Relaxed surfaces of RaNbO3 (Pm-3m)

Miller indices refer to the conventional cell with roughly a = 4.1 Å. A slab's termination, or an adsorbate's site, needn't be the most stable one. Unless it was free, the lattice is the bulk crystal's, which may come from another functional.

A (100) slab (4 Nb, 12 O and 4 Ra atoms), relaxed in r2SCAN with the first 10 atoms held:
20
Lattice="4.1444 0 0 0 4.1444 0 0 0 30.4254" pbc="T T F"
Ra 0 0 12.104
O 2.072 2.072 12.104
O 2.072 0 14.177
O 0 2.072 14.177
Nb 2.072 2.072 14.177
Ra 0 0 16.249
O 2.072 2.072 16.249
O 2.072 0 18.321
O 0 2.072 18.321
Nb 2.072 2.072 18.321
Ra 0 0 7.961
O 2.072 2.072 8.049
O 2.072 0 10.009
O 0 2.072 10.009
Nb 2.072 2.072 10.017
O 2.072 2.072 20.399
Ra 0 0 20.453
O 2.072 0 22.435
O 0 2.072 22.435
Nb 2.072 2.072 22.354

A (211) slab (7 Nb, 21 O and 7 Ra atoms), relaxed in r2SCAN:
35
Lattice="5.8611 0 0 0 7.1783 0 0 0 27.7636" pbc="T T F"
O 5.776 6.97 7.558
Ra 5.775 2.302 8.649
O 2.845 2.316 8.952
Nb 5.776 5.908 9.009
O 1.377 4.757 9.559
O 4.314 4.757 9.56
Nb 2.845 3.52 10.414
Ra 2.845 0.002 10.539
O 5.775 0.029 10.456
O 1.37 2.41 11.318
O 4.32 2.41 11.318
Nb 5.776 1.229 12.196
O 2.845 4.789 12.153
Ra 5.776 4.746 12.262
O 1.386 7.174 13.022
O 4.304 7.174 13.023
Ra 2.845 2.393 13.882
O 5.776 2.393 13.882
Nb 2.845 5.982 13.882
O 1.386 4.79 14.741
O 4.304 4.79 14.741
Ra 5.776 0.039 15.501
Nb 5.776 3.557 15.568
O 2.845 7.175 15.61
O 1.37 2.376 16.445
O 4.32 2.376 16.445
Ra 2.845 4.783 17.225
Nb 2.845 1.266 17.349
O 5.775 4.756 17.307
O 1.377 0.028 18.204
O 4.314 0.028 18.204
O 2.845 2.47 18.812
Nb 5.776 6.056 18.755
Ra 5.775 2.484 19.115
O 5.776 4.994 20.206

A (110) slab (10 Nb, 30 O and 10 Ra atoms), relaxed in r2SCAN:
50
Lattice="5.8611 0 0 0 8.2888 0 0 0 30.5726" pbc="T T F"
O 1.493 2.072 8.149
O 4.368 6.217 8.149
Ra 0 0 9.184
Ra 0 4.144 9.184
O 2.931 0 9.454
Nb 2.758 2.072 9.482
O 2.931 4.144 9.454
Nb 3.103 6.217 9.482
O 4.466 2.072 10.836
O 1.396 6.217 10.836
O 1.534 2.072 10.978
O 4.327 6.217 10.978
O 0 0 12.321
Nb 5.829 2.072 12.333
O 0 4.144 12.321
Nb 0.032 6.217 12.333
Ra 2.931 0 12.378
Ra 2.931 4.144 12.378
O 1.454 2.072 13.841
O 4.378 2.072 13.81
O 1.483 6.217 13.81
O 4.407 6.217 13.841
Ra 0 0 15.286
O 2.931 0 15.286
Nb 2.913 2.072 15.286
Ra 0 4.144 15.286
O 2.931 4.144 15.286
Nb 2.948 6.217 15.286
O 1.454 2.072 16.732
O 4.407 6.217 16.732
O 4.378 2.072 16.763
O 1.483 6.217 16.763
Ra 2.931 0 18.195
Nb 5.829 2.072 18.239
Ra 2.931 4.144 18.195
Nb 0.032 6.217 18.239
O 0 0 18.252
O 0 4.144 18.252
O 1.534 2.072 19.594
O 4.327 6.217 19.594
O 4.466 2.072 19.736
O 1.396 6.217 19.736
O 2.931 0 21.119
Nb 2.758 2.072 21.09
O 2.931 4.144 21.119
Nb 3.103 6.217 21.09
Ra 0 0 21.389
Ra 0 4.144 21.389
O 1.493 2.072 22.423
O 4.368 6.217 22.423

A (111) slab (12 Nb, 36 O and 12 Ra atoms), relaxed in r2SCAN:
60
Lattice="5.8611 0 0 0 10.1516 0 0 0 30.2766" pbc="T T F"
Nb 0 10.149 8.424
Ra 0 3.624 8.87
O 1.503 0.876 9.032
O 4.358 0.876 9.032
Ra 2.931 8.114 8.981
O 0 8.389 9.03
O 2.931 3.254 9.255
O 1.382 5.971 9.316
O 4.479 5.971 9.316
Nb 2.931 1.783 10.335
Nb 0 6.671 10.36
O 1.46 2.51 11.527
O 4.401 2.51 11.527
Ra 2.931 5.053 11.461
O 2.931 10.124 11.497
O 0 5.075 11.57
O 1.472 7.661 11.55
O 4.389 7.661 11.55
Ra 0 10.148 11.676
Nb 2.931 8.47 12.74
Nb 0 3.359 12.763
Ra 2.931 1.689 13.941
O 1.464 4.22 13.929
O 4.397 4.22 13.929
O 2.931 6.772 13.912
O 1.48 9.303 13.949
O 4.381 9.303 13.949
O 0 1.703 13.952
Ra 0 6.768 13.951
Nb 2.931 5.069 15.085
Nb 0 0.007 15.191
O 1.466 0.856 16.347
O 4.395 0.856 16.347
Ra 0 3.387 16.335
O 2.931 3.373 16.325
O 1.451 5.925 16.327
O 4.41 5.925 16.327
Ra 2.931 8.459 16.326
O 0 8.455 16.365
Nb 2.931 1.716 17.514
Nb 0 6.758 17.536
Ra 2.931 5.08 18.601
O 2.931 0.001 18.707
O 1.47 2.566 18.749
O 4.391 2.566 18.749
O 1.459 7.567 18.727
O 4.402 7.567 18.727
Ra 0 0.023 18.816
O 0 5.103 18.78
Nb 0 3.292 19.941
Nb 2.931 8.556 19.916
O 0 1.822 21.022
O 1.548 9.256 20.961
O 4.313 9.256 20.961
O 1.428 4.2 21.245
O 4.433 4.2 21.245
O 2.931 6.839 21.246
Ra 0 7.113 21.296
Ra 2.931 1.451 21.406
Nb 2.931 5.078 21.853

A (310) slab (16 Nb, 48 O and 16 Ra atoms), relaxed in r2SCAN:
80
Lattice="8.2888 0 0 0 13.1057 0 0 0 26.4046" pbc="T T F"
O 2.072 0.345 7.996
O 6.217 6.909 8.18
Ra 4.152 5.28 8.612
Ra 8.282 5.28 8.612
O 4.212 11.752 8.71
O 8.221 11.752 8.71
Nb 6.217 11.546 8.831
Nb 2.072 11.803 8.755
O 6.217 9.695 9.218
O 2.072 3.373 9.34
O 6.217 3.401 9.316
O 2.072 9.79 9.288
Ra 0.066 1.389 9.726
Ra 4.079 1.389 9.726
Nb 6.217 7.795 9.809
O 0.037 7.814 9.914
O 4.107 7.814 9.914
Nb 2.072 7.976 9.989
O 6.217 12.531 10.52
O 2.072 5.873 10.627
O 2.072 12.403 10.593
O 6.217 5.893 10.656
Nb 6.217 3.924 11.203
O 0.007 3.952 11.201
Nb 2.072 3.982 11.187
O 4.137 3.952 11.201
Ra 4.152 10.434 11.28
Ra 8.281 10.434 11.28
O 2.072 1.94 11.825
O 6.217 1.997 11.823
O 2.072 8.421 11.949
O 6.217 8.514 11.914
O 4.153 0.024 12.5
Nb 6.217 0.042 12.489
O 8.28 0.024 12.5
Nb 2.072 0.011 12.551
Ra 4.161 6.546 12.579
Ra 8.272 6.546 12.579
O 2.072 4.587 13.216
O 6.217 4.587 13.188
O 2.072 11.141 13.214
O 6.217 11.138 13.19
Ra 0.017 2.628 13.826
Ra 4.127 2.628 13.826
O 0.009 9.15 13.905
Nb 2.072 9.132 13.915
O 4.136 9.15 13.905
Nb 6.217 9.163 13.853
O 2.072 0.66 14.491
O 6.217 0.753 14.456
O 2.072 7.177 14.581
O 6.217 7.234 14.58
Ra 0.008 11.845 15.125
Ra 4.137 11.845 15.125
O 4.151 5.222 15.203
Nb 6.217 5.192 15.217
O 8.282 5.222 15.203
Nb 2.072 5.25 15.202
O 2.072 3.281 15.748
O 6.217 3.301 15.778
O 6.217 9.877 15.811
O 2.072 9.749 15.884
Nb 6.217 1.198 16.416
O 4.182 1.36 16.491
O 8.251 1.36 16.491
Nb 2.072 1.379 16.596
Ra 4.21 7.785 16.679
Ra 8.223 7.785 16.679
O 2.072 5.773 17.089
O 6.217 5.801 17.064
O 6.217 12.489 17.116
O 2.072 12.584 17.186
Nb 6.217 10.477 17.649
Nb 2.072 10.734 17.574
O 0.068 10.528 17.694
O 4.076 10.528 17.694
Ra 0.007 3.894 17.792
Ra 4.137 3.894 17.792
O 2.072 2.265 18.225
O 6.217 8.829 18.408
